Relaxed surfaces of MoN2Zr2B (Cmcm)

Miller indices refer to the conventional cell with roughly a = 3.2 Å, b = 27.2 Å, c = 3.2 Å. A slab's termination, or an adsorbate's site, needn't be the most stable one. Unless it was free, the lattice is the bulk crystal's, which may come from another functional.

A (010) slab with H added as an adsorbate (B8HMo8N16Zr16), relaxed in r2SCAN with the first 24 atoms held:
49
Lattice="0 6.4027 0 -6.3668 -3.2014 0 0 0 26.2773" pbc="T T F"
N -3.979 -1.601 6.327
N -3.979 1.601 6.327
N -0.796 1.601 6.327
N -0.796 4.802 6.327
Zr -5.571 0 6.424
Zr -2.388 0 6.424
Zr -5.571 3.201 6.424
Zr -2.388 3.201 6.424
N -5.571 0 8.511
N -2.388 0 8.511
N -5.571 3.201 8.511
N -2.388 3.201 8.511
Zr -3.979 -1.601 8.716
Zr -3.979 1.601 8.716
Zr -0.796 1.601 8.716
Zr -0.796 4.802 8.716
Mo -5.571 0 10.679
Mo -2.388 0 10.679
Mo -5.571 3.201 10.679
Mo -2.388 3.201 10.679
B -3.979 -1.601 11.385
B -3.979 1.601 11.385
B -0.796 1.601 11.385
B -0.796 4.802 11.385
B -5.572 -1.601 12.396
B -5.572 1.601 12.396
B -2.387 1.601 12.396
B -2.387 4.802 12.396
Mo -3.979 0 13.095
Mo -0.792 0 13.095
Mo -3.979 3.201 13.073
Mo -0.799 3.201 13.095
Zr -5.555 -1.615 15.063
Zr -5.555 1.615 15.063
Zr -2.404 1.615 15.063
Zr -2.404 4.787 15.063
N -3.979 0 15.267
N -0.796 0 15.263
N -3.979 3.201 15.254
N -0.795 3.201 15.263
Zr -0.794 0 17.339
Zr -0.798 3.201 17.339
N -5.577 -1.591 17.422
Zr -3.979 0 17.357
N -5.577 1.59 17.421
N -2.381 1.59 17.421
N -2.381 4.812 17.422
Zr -3.979 3.201 17.56
H -3.979 3.197 19.506

A (010) slab with H added as an adsorbate (B8HMo8N16Zr16), relaxed in r2SCAN with the first 24 atoms held:
49
Lattice="0 6.4027 0 -6.3668 -3.2014 0 0 0 26.2773" pbc="T T F"
N -3.979 -1.601 6.327
N -3.979 1.601 6.327
N -0.796 1.601 6.327
N -0.796 4.802 6.327
Zr -5.571 0 6.424
Zr -2.388 0 6.424
Zr -5.571 3.201 6.424
Zr -2.388 3.201 6.424
N -5.571 0 8.511
N -2.388 0 8.511
N -5.571 3.201 8.511
N -2.388 3.201 8.511
Zr -3.979 -1.601 8.716
Zr -3.979 1.601 8.716
Zr -0.796 1.601 8.716
Zr -0.796 4.802 8.716
Mo -5.571 0 10.679
Mo -2.388 0 10.679
Mo -5.571 3.201 10.679
Mo -2.388 3.201 10.679
B -3.979 -1.601 11.385
B -3.979 1.601 11.385
B -0.796 1.601 11.385
B -0.796 4.802 11.385
B -5.571 -1.601 12.393
B -5.571 1.601 12.393
B -2.388 1.601 12.399
B -2.388 4.802 12.399
Mo -3.975 0 13.09
Mo -0.788 0 13.089
Mo -3.987 3.201 13.089
Mo -0.8 3.201 13.09
Zr -5.571 -1.61 15.056
Zr -5.571 1.61 15.056
Zr -2.388 1.601 15.066
Zr -2.388 4.802 15.066
N -3.972 0 15.249
N -0.803 3.201 15.249
N -0.807 0 15.307
N -3.968 3.201 15.307
N -5.571 -1.526 17.31
Zr -3.971 0 17.326
N -5.571 1.526 17.31
Zr -0.804 3.201 17.326
Zr -0.714 0 17.482
N -2.388 1.601 17.488
Zr -4.061 3.201 17.482
N -2.388 4.802 17.488
H -5.571 3.201 19.1
